Relaxed structures from a DFT study of Sc in place of Al paired with O in place of N at the 180° domain wall on (10-10) in wurtzite AlN

They can include metastable forms and reference structures, such as a clean host or a free molecule. Learned potentials proposed many of the starting structures, and made any amorphous part.

The defect with the wall at one place (Al107N107OSc, charge +1), relaxed in r2SCAN+rVV10:
216
Lattice="9.9454 0 0 0 9.3111 0 -0.0006 1.5534 24.2525" pbc="T T T"
N 2.73 2.242 0.941
Al 4.649 2.242 0.942
N 7.701 2.242 0.942
Al 9.62 2.242 0.939
N 2.73 5.346 0.941
Al 4.649 5.346 0.942
N 7.701 5.346 0.942
Al 9.62 5.346 0.939
N 2.729 8.449 0.942
Al 4.648 8.449 0.943
N 7.701 8.449 0.942
Al 9.62 8.449 0.94
N 0.259 0.691 1.81
Al 2.146 0.69 1.795
N 5.231 0.69 1.814
Al 7.118 0.691 1.796
N 0.259 3.794 1.809
Al 2.147 3.794 1.793
N 5.232 3.794 1.813
Al 7.118 3.794 1.796
N 0.259 6.897 1.81
Al 2.146 6.897 1.795
N 5.231 6.897 1.814
Al 7.118 6.897 1.796
N 2.736 0.691 3.6
Al 4.631 0.691 3.598
N 7.709 0.691 3.603
Al 9.603 0.692 3.592
N 2.738 3.794 3.597
Al 4.632 3.794 3.597
N 7.709 3.794 3.603
Al 9.603 3.794 3.589
N 2.736 6.897 3.601
Al 4.631 6.897 3.598
N 7.709 6.897 3.603
Al 9.603 6.896 3.592
N 0.25 2.245 4.489
Al 2.149 2.245 4.479
N 5.222 2.243 4.497
Al 7.119 2.243 4.485
N 0.25 5.343 4.489
Al 2.149 5.343 4.479
N 5.222 5.345 4.497
Al 7.119 5.345 4.485
N 0.251 8.45 4.485
Al 2.149 8.45 4.478
N 5.221 8.449 4.497
Al 7.118 8.45 4.48
N 2.734 2.247 6.282
Al 4.632 2.246 6.277
N 7.706 2.242 6.292
Al 9.6 2.254 6.262
N 2.734 5.341 6.282
Al 4.632 5.342 6.278
N 7.706 5.346 6.292
Al 9.6 5.335 6.262
N 2.732 8.45 6.285
Al 4.631 8.45 6.278
N 7.705 8.45 6.286
Al 9.598 8.45 6.254
N 0.247 0.692 7.154
Al 2.147 0.697 7.151
N 5.217 0.691 7.184
Al 7.11 0.689 7.166
N 0.244 3.794 7.189
Al 2.145 3.794 7.173
N 5.216 3.794 7.188
Al 7.113 3.794 7.178
N 0.247 6.896 7.154
Al 2.147 6.891 7.151
N 5.217 6.897 7.184
Al 7.11 6.9 7.166
Al 9.586 0.749 8.894
Al 9.587 6.84 8.894
N 2.716 0.703 8.959
Al 4.621 0.707 8.962
N 7.713 0.673 8.98
N 2.721 3.794 8.976
Al 4.627 3.794 8.974
N 7.707 3.794 8.979
Al 9.6 3.794 8.975
N 2.716 6.885 8.959
Al 4.621 6.882 8.962
N 7.713 6.915 8.98
O 0.318 8.45 9.653
Al 2.24 8.45 9.815
N 0.236 2.218 9.88
Al 2.14 2.249 9.873
N 5.214 2.24 9.872
Al 7.107 2.244 9.871
Al 2.14 5.34 9.873
N 5.214 5.348 9.872
Al 7.108 5.345 9.871
N 0.236 5.37 9.88
N 5.158 8.45 9.866
Al 7.05 8.45 9.86
N 2.647 8.45 11.645
N 7.695 2.239 11.662
N 2.739 2.253 11.655
Al 4.621 2.252 11.677
Al 9.58 2.269 11.694
N 2.74 5.335 11.655
Al 4.621 5.337 11.677
N 7.695 5.35 11.662
Al 9.58 5.319 11.695
Al 4.594 8.45 11.684
Sc 9.662 8.45 11.669
N 7.61 8.45 11.652
N 0.231 3.794 12.543
Al 2.15 3.794 12.543
N 5.206 3.794 12.544
Al 7.119 3.794 12.544
N 5.157 6.898 12.55
Al 7.081 6.889 12.542
N 5.158 10.002 12.55
Al 7.081 10.011 12.542
N 0.273 6.788 12.611
Al 2.181 6.86 12.572
Al 2.181 10.04 12.572
N 0.273 10.112 12.611
Al 0.332 3.795 14.435
N 2.253 3.795 14.414
Al 5.312 3.795 14.433
N 7.233 3.795 14.411
N 2.282 6.899 14.437
Al 5.293 6.896 14.441
N 7.215 6.897 14.406
N 2.282 10.001 14.437
Al 5.293 10.004 14.441
N 7.215 10.004 14.406
Al 0.363 6.878 14.476
Al 0.363 10.022 14.476
N 4.728 2.249 15.298
Al 7.808 2.241 15.287
Al 2.844 2.252 15.301
N 9.696 2.251 15.312
Al 2.844 5.337 15.3
N 4.728 5.34 15.298
Al 7.808 5.348 15.287
N 9.696 5.338 15.312
Al 2.85 8.45 15.309
N 4.731 8.45 15.302
Al 7.806 8.45 15.278
N 9.702 8.45 15.287
Al 0.351 2.249 17.107
N 2.246 2.245 17.087
Al 5.326 2.244 17.098
N 7.219 2.243 17.079
Al 0.351 5.341 17.107
N 2.246 5.344 17.087
Al 5.326 5.345 17.098
N 7.219 5.347 17.079
Al 0.349 8.45 17.1
N 2.244 8.45 17.089
Al 5.33 8.45 17.099
N 7.224 8.45 17.074
Al 2.836 3.795 17.986
N 4.733 3.795 17.98
Al 7.806 3.795 17.979
N 9.703 3.795 17.989
Al 2.835 6.897 17.983
N 4.733 6.899 17.977
Al 7.808 6.898 17.977
N 9.705 6.898 17.979
Al 2.835 10.003 17.983
N 4.733 10.002 17.977
Al 7.808 10.002 17.977
N 9.705 10.003 17.979
Al 0.348 3.795 19.781
N 2.246 3.795 19.773
Al 5.321 3.795 19.776
N 7.218 3.795 19.768
Al 0.348 6.899 19.776
N 2.246 6.898 19.77
Al 5.321 6.899 19.774
N 7.219 6.899 19.766
Al 0.348 10.002 19.776
N 2.246 10.003 19.77
Al 5.321 10.002 19.774
N 7.219 10.002 19.766
Al 2.839 2.243 20.661
N 4.733 2.243 20.663
Al 7.811 2.243 20.657
N 9.705 2.242 20.665
Al 2.839 5.347 20.661
N 4.733 5.347 20.663
Al 7.811 5.347 20.657
N 9.705 5.348 20.665
Al 2.839 8.451 20.659
N 4.733 8.451 20.662
Al 7.811 8.451 20.657
N 9.706 8.451 20.663
N 7.213 2.243 22.45
N 7.213 5.347 22.45
N 7.213 8.451 22.449
Al 0.353 2.243 22.46
N 2.24 2.243 22.452
Al 5.326 2.243 22.46
Al 0.353 5.348 22.46
N 2.24 5.347 22.452
Al 5.326 5.347 22.46
Al 0.353 8.451 22.459
N 2.241 8.451 22.451
Al 5.326 8.451 22.459
Al 2.826 3.795 23.314
N 4.745 3.795 23.322
Al 7.797 3.795 23.313
N 9.716 3.795 23.32
Al 2.826 6.899 23.314
N 4.745 6.899 23.322
Al 7.797 6.899 23.313
N 9.716 6.899 23.32
Al 2.825 10.002 23.315
N 4.745 10.002 23.322
Al 7.797 10.002 23.314
N 9.717 10.002 23.321

The defect with the wall at one place (Al107N107OSc, charge +1), relaxed in r2SCAN+rVV10:
216
Lattice="9.9454 0 0 0 9.3111 0 -0.0006 1.5534 24.2525" pbc="T T T"
N 2.73 2.242 0.94
Al 4.649 2.242 0.941
N 7.702 2.242 0.942
Al 9.621 2.242 0.939
N 2.73 5.346 0.941
Al 4.649 5.346 0.942
N 7.702 5.346 0.942
Al 9.621 5.346 0.94
N 2.73 8.449 0.942
Al 4.649 8.449 0.942
N 7.702 8.449 0.943
Al 9.621 8.449 0.941
N 0.26 0.691 1.81
Al 2.147 0.69 1.794
N 5.232 0.69 1.814
Al 7.119 0.69 1.796
N 0.26 3.794 1.809
Al 2.148 3.794 1.793
N 5.233 3.794 1.813
Al 7.119 3.794 1.796
N 0.26 6.897 1.811
Al 2.147 6.897 1.794
N 5.232 6.897 1.814
Al 7.119 6.897 1.797
N 2.737 0.691 3.6
Al 4.632 0.691 3.598
N 7.71 0.691 3.603
Al 9.604 0.692 3.592
N 2.739 3.794 3.597
Al 4.633 3.794 3.597
N 7.71 3.794 3.603
Al 9.603 3.794 3.589
N 2.737 6.897 3.6
Al 4.632 6.897 3.598
N 7.71 6.897 3.603
Al 9.604 6.896 3.592
N 0.251 2.245 4.489
Al 2.15 2.245 4.479
N 5.223 2.243 4.497
Al 7.12 2.243 4.485
N 0.251 5.343 4.489
Al 2.151 5.343 4.479
N 5.223 5.345 4.497
Al 7.12 5.345 4.485
N 0.252 8.449 4.486
Al 2.15 8.45 4.477
N 5.222 8.449 4.497
Al 7.119 8.45 4.481
N 2.735 2.247 6.282
Al 4.633 2.247 6.277
N 7.706 2.242 6.293
Al 9.601 2.254 6.261
N 2.735 5.341 6.282
Al 4.633 5.342 6.277
N 7.706 5.346 6.292
Al 9.601 5.334 6.261
N 2.733 8.45 6.284
Al 4.631 8.45 6.278
N 7.706 8.45 6.287
Al 9.599 8.45 6.254
N 0.249 0.693 7.154
Al 2.148 0.697 7.151
N 5.218 0.691 7.184
Al 7.112 0.689 7.168
N 0.245 3.794 7.19
Al 2.146 3.794 7.174
N 5.218 3.794 7.188
Al 7.114 3.794 7.18
N 0.249 6.895 7.154
Al 2.148 6.891 7.151
N 5.218 6.897 7.184
Al 7.112 6.9 7.168
Al 9.586 0.75 8.892
Al 9.586 6.839 8.892
N 2.718 0.704 8.958
Al 4.622 0.707 8.961
N 7.714 0.673 8.982
N 2.722 3.794 8.976
Al 4.627 3.794 8.972
N 7.707 3.794 8.982
Al 9.6 3.794 8.975
N 2.718 6.885 8.958
Al 4.622 6.882 8.961
N 7.714 6.915 8.982
O 0.32 8.45 9.647
Al 2.244 8.45 9.816
N 0.237 2.218 9.882
Al 2.144 2.249 9.877
N 5.215 2.241 9.871
Al 7.111 2.244 9.879
Al 2.144 5.34 9.877
N 5.215 5.348 9.871
Al 7.111 5.345 9.879
N 0.237 5.371 9.882
N 5.159 8.45 9.866
Al 7.054 8.45 9.868
N 2.635 8.45 11.648
N 7.689 2.24 11.669
N 2.733 2.252 11.659
Al 4.626 2.251 11.671
Al 9.585 2.269 11.692
N 2.733 5.337 11.659
Al 4.626 5.338 11.671
N 7.689 5.348 11.669
Al 9.585 5.319 11.692
Al 4.602 8.45 11.678
Sc 9.671 8.45 11.655
N 7.611 8.45 11.658
N 0.24 3.794 12.571
Al 2.135 3.794 12.569
N 5.212 3.794 12.567
Al 7.102 3.794 12.573
N 0.277 6.791 12.639
Al 2.156 6.859 12.593
N 5.177 6.898 12.567
Al 7.075 6.89 12.574
Al 2.156 10.041 12.593
N 5.177 10.002 12.567
Al 7.075 10.01 12.575
N 0.276 10.109 12.639
N 2.731 3.794 14.355
Al 4.621 3.794 14.376
N 7.71 3.794 14.354
Al 9.598 3.794 14.387
N 2.74 6.897 14.371
Al 4.623 6.896 14.389
N 7.702 6.896 14.352
Al 9.59 6.876 14.416
N 2.74 10.003 14.371
Al 4.623 10.004 14.389
N 7.702 10.004 14.352
Al 9.59 10.024 14.416
Al 2.151 2.247 15.245
N 5.208 2.246 15.233
Al 7.125 2.247 15.235
Al 2.151 5.342 15.245
N 5.208 5.343 15.233
Al 7.125 5.342 15.235
N 0.229 8.45 15.235
Al 2.151 8.45 15.239
N 5.21 8.45 15.232
Al 7.127 8.45 15.234
N 0.232 2.255 15.261
N 0.232 5.333 15.261
Al 0.34 2.248 17.137
N 2.26 2.244 17.113
Al 5.309 2.244 17.119
N 7.23 2.243 17.105
Al 0.34 5.341 17.137
N 2.26 5.345 17.113
Al 5.309 5.346 17.119
N 7.23 5.346 17.105
Al 0.336 8.45 17.126
N 2.255 8.45 17.107
Al 5.312 8.45 17.119
N 7.232 8.45 17.103
Al 2.843 3.795 17.979
N 4.729 3.795 17.981
Al 7.811 3.795 17.975
N 9.697 3.795 17.995
Al 2.84 6.899 17.975
N 4.727 6.899 17.978
Al 7.812 6.898 17.973
N 9.699 6.899 17.983
Al 2.84 10.001 17.975
N 4.727 10.001 17.978
Al 7.812 10.003 17.973
N 9.699 10.002 17.983
Al 0.352 3.795 19.787
N 2.248 3.795 19.771
Al 5.325 3.795 19.779
N 7.22 3.795 19.769
Al 0.352 6.899 19.782
N 2.248 6.899 19.768
Al 5.325 6.899 19.777
N 7.22 6.899 19.767
Al 0.352 10.002 19.782
N 2.248 10.002 19.768
Al 5.325 10.002 19.777
N 7.22 10.002 19.767
Al 2.839 2.242 20.658
N 4.735 2.242 20.662
Al 7.811 2.243 20.657
N 9.707 2.241 20.666
Al 2.839 5.347 20.658
N 4.734 5.347 20.662
Al 7.811 5.347 20.657
N 9.707 5.348 20.665
Al 2.839 8.45 20.657
N 4.735 8.45 20.661
Al 7.811 8.45 20.656
N 9.707 8.45 20.664
N 7.214 8.451 22.45
Al 0.355 2.242 22.462
N 2.242 2.243 22.451
Al 5.328 2.243 22.46
N 7.214 2.243 22.451
Al 0.355 5.348 22.462
N 2.242 5.347 22.451
Al 5.328 5.347 22.46
N 7.214 5.347 22.45
Al 0.355 8.451 22.461
N 2.242 8.451 22.451
Al 5.328 8.451 22.459
Al 2.827 3.795 23.313
N 4.746 3.795 23.321
Al 7.798 3.795 23.313
N 9.718 3.795 23.32
Al 2.827 6.899 23.313
N 4.746 6.899 23.321
Al 7.798 6.899 23.313
N 9.718 6.899 23.321
Al 2.827 10.002 23.314
N 4.746 10.002 23.322
Al 7.798 10.002 23.314
N 9.718 10.002 23.322
